Relaxed surfaces of Y3AlH4 (P4/mmm)

Miller indices refer to the conventional cell with roughly a = 3.7 Å, c = 8.8 Å. A slab's termination, or an adsorbate's site, needn't be the most stable one. Unless it was free, the lattice is the bulk crystal's, which may come from another functional.

A (102) slab (4 Al, 16 H and 12 Y atoms), relaxed in r2SCAN:
32
Lattice="3.6423 0 0 0 11.5082 0 0 0 25.3948" pbc="T T F"
H 1.821 5.856 7.558
H 0 9.015 7.753
Y 1.821 3.643 8.301
Al 0 1.158 8.473
Y 0 6.896 8.542
Y 1.821 10.119 8.668
H 0 4.721 8.99
H 1.821 7.937 9.243
H 1.821 3.583 10.462
H 0 6.765 10.683
Y 1.821 1.441 11.115
Y 0 4.6 11.278
Al 0 10.345 11.277
Y 1.821 7.768 11.512
H 0 2.446 11.91
H 1.821 5.607 12.081
H 1.821 1.271 13.314
H 0 4.432 13.485
Y 1.821 10.618 13.883
Y 0 2.278 14.116
Al 0 8.041 14.117
Y 1.821 5.437 14.28
H 0 0.113 14.712
H 1.821 3.295 14.933
H 1.821 10.449 16.152
H 0 2.157 16.405
Y 1.821 8.267 16.727
Al 0 5.72 16.922
Y 0 11.49 16.852
Y 1.821 3.234 17.093
H 0 9.371 17.642
H 1.821 1.022 17.837

A (101) slab (8 Al, 32 H and 24 Y atoms), relaxed in r2SCAN:
64
Lattice="3.6423 0 0 0 19.2499 0 0 0 28.7856" pbc="T T F"
H 0 0.201 7.889
Al 0 3.913 8.099
H 0 10.287 8.106
Y 1.821 1.544 8.434
H 1.821 16.566 8.749
Y 1.821 11.43 8.839
H 1.821 7.312 8.862
Y 0 17.797 9.383
Y 0 8.401 9.451
H 1.821 18.99 9.728
H 1.821 9.581 9.895
Y 1.821 5.376 10.019
Y 1.821 14.755 10.121
H 0 15.904 10.483
H 0 6.527 10.568
Al 0 2.797 10.743
Al 0 12.4 11.088
H 0 18.375 11.457
H 0 8.822 11.581
Y 1.821 0.335 11.912
Y 1.821 9.998 12.116
H 1.821 5.72 12.231
H 1.821 15.262 12.234
Y 0 16.482 12.69
Y 0 6.922 12.764
H 1.821 17.701 13.161
Y 1.821 3.751 13.294
H 1.821 8.113 13.307
Y 1.821 13.398 13.47
H 0 4.964 13.833
H 0 14.622 13.939
Al 0 1.332 14.328
Al 0 11.026 14.457
H 0 16.986 14.846
H 0 7.394 14.953
Y 1.821 18.21 15.316
H 1.821 4.246 15.479
Y 1.821 8.607 15.492
H 1.821 13.907 15.624
Y 0 5.436 16.022
Y 0 15.126 16.096
H 1.821 6.639 16.555
H 1.821 16.347 16.551
Y 1.821 2.36 16.669
Y 1.821 12.023 16.873
H 0 3.537 17.204
H 0 13.233 17.329
Al 0 19.208 17.697
Al 0 9.562 18.043
H 0 5.831 18.217
H 0 15.705 18.303
Y 1.821 16.853 18.665
Y 1.821 6.983 18.766
H 1.821 2.777 18.891
H 1.821 12.618 19.057
Y 0 3.957 19.335
Y 0 13.811 19.403
Y 1.821 0.929 19.947
H 1.821 5.046 19.924
H 1.821 15.042 20.037
Y 1.821 10.815 20.352
H 0 2.071 20.68
Al 0 8.445 20.687
H 0 12.157 20.896

A (100) slab (3 Al, 12 H and 9 Y atoms), relaxed in r2SCAN with the first 8 atoms held:
24
Lattice="3.6423 0 0 0 8.9092 0 0 0 24.4057" pbc="T T F"
Y 0 0 11.292
H 1.821 1.292 11.292
Al 0 4.455 11.292
H 1.821 7.617 11.292
H 0 1.292 13.113
Y 1.821 2.598 13.113
Y 1.821 6.311 13.113
H 0 7.617 13.113
H 1.821 1.235 7.552
H 1.821 7.675 7.552
Y 0 0 7.75
Al 0 4.455 8.04
Y 1.821 2.511 9.424
Y 1.821 6.399 9.424
H 0 1.244 9.461
H 0 7.665 9.461
Al 0 4.455 14.913
Y 0 0 15.009
H 1.821 1.282 14.98
H 1.821 7.627 14.98
Y 1.821 2.671 16.633
Y 1.821 6.238 16.633
H 0 1.421 16.85
H 0 7.488 16.85

A (103) slab (10 Al, 40 H and 30 Y atoms), relaxed in r2SCAN:
80
Lattice="3.6423 0 0 0 28.1971 0 0 0 26.8082" pbc="T T F"
H 1.821 7.578 7.714
H 1.821 21.811 7.794
Al 0 2.787 7.881
Y 1.821 5.273 8.031
Y 1.821 19.6 8.049
H 0 10.586 8.382
H 0 24.789 8.56
H 0 6.175 8.891
Y 0 8.386 8.865
H 0 20.377 8.931
Y 0 22.578 8.963
Y 1.821 11.521 9.486
Y 1.821 25.72 9.628
Al 0 0.122 9.714
H 1.821 9.299 9.729
H 1.821 23.463 9.847
H 1.821 4.812 10.147
Al 0 13.93 10.055
H 1.821 18.838 10.073
Y 1.821 16.589 10.217
Y 1.821 2.569 10.314
H 0 7.904 10.961
H 0 21.98 11.024
Y 0 5.664 11.123
Y 0 19.71 11.079
H 0 17.442 11.201
H 0 3.453 11.312
Y 1.821 8.744 11.951
Y 1.821 22.77 12.041
Al 0 11.399 12.06
H 1.821 20.533 12.087
H 1.821 6.477 12.159
Al 0 25.357 12.239
H 1.821 1.981 12.445
H 1.821 16.109 12.368
Y 1.821 27.943 12.493
Y 1.821 13.88 12.616
H 0 19.106 13.211
H 0 5.065 13.28
Y 0 2.807 13.404
Y 0 16.906 13.404
H 0 0.549 13.528
H 0 14.705 13.597
Y 1.821 19.931 14.192
Y 1.821 5.868 14.315
H 1.821 3.633 14.363
H 1.821 17.702 14.44
Al 0 8.454 14.569
H 1.821 27.334 14.649
H 1.821 13.279 14.721
Al 0 22.412 14.749
Y 1.821 11.041 14.767
Y 1.821 25.067 14.857
H 0 2.162 15.496
H 0 16.369 15.607
Y 0 14.101 15.729
Y 0 28.147 15.686
H 0 11.831 15.784
H 0 25.907 15.847
Y 1.821 3.045 16.494
Y 1.821 17.222 16.591
H 1.821 0.802 16.662
H 1.821 14.973 16.735
Al 0 19.881 16.754
H 1.821 10.348 16.961
Al 0 5.492 17.094
H 1.821 24.512 17.079
Y 1.821 8.091 17.18
Y 1.821 22.29 17.322
Y 0 11.233 17.845
H 0 13.434 17.877
Y 0 25.425 17.943
H 0 27.636 17.917
H 0 9.022 18.249
H 0 23.225 18.427
Y 1.821 0.341 18.777
Y 1.821 14.212 18.759
Al 0 2.827 18.927
H 1.821 12.001 19.014
H 1.821 26.233 19.094
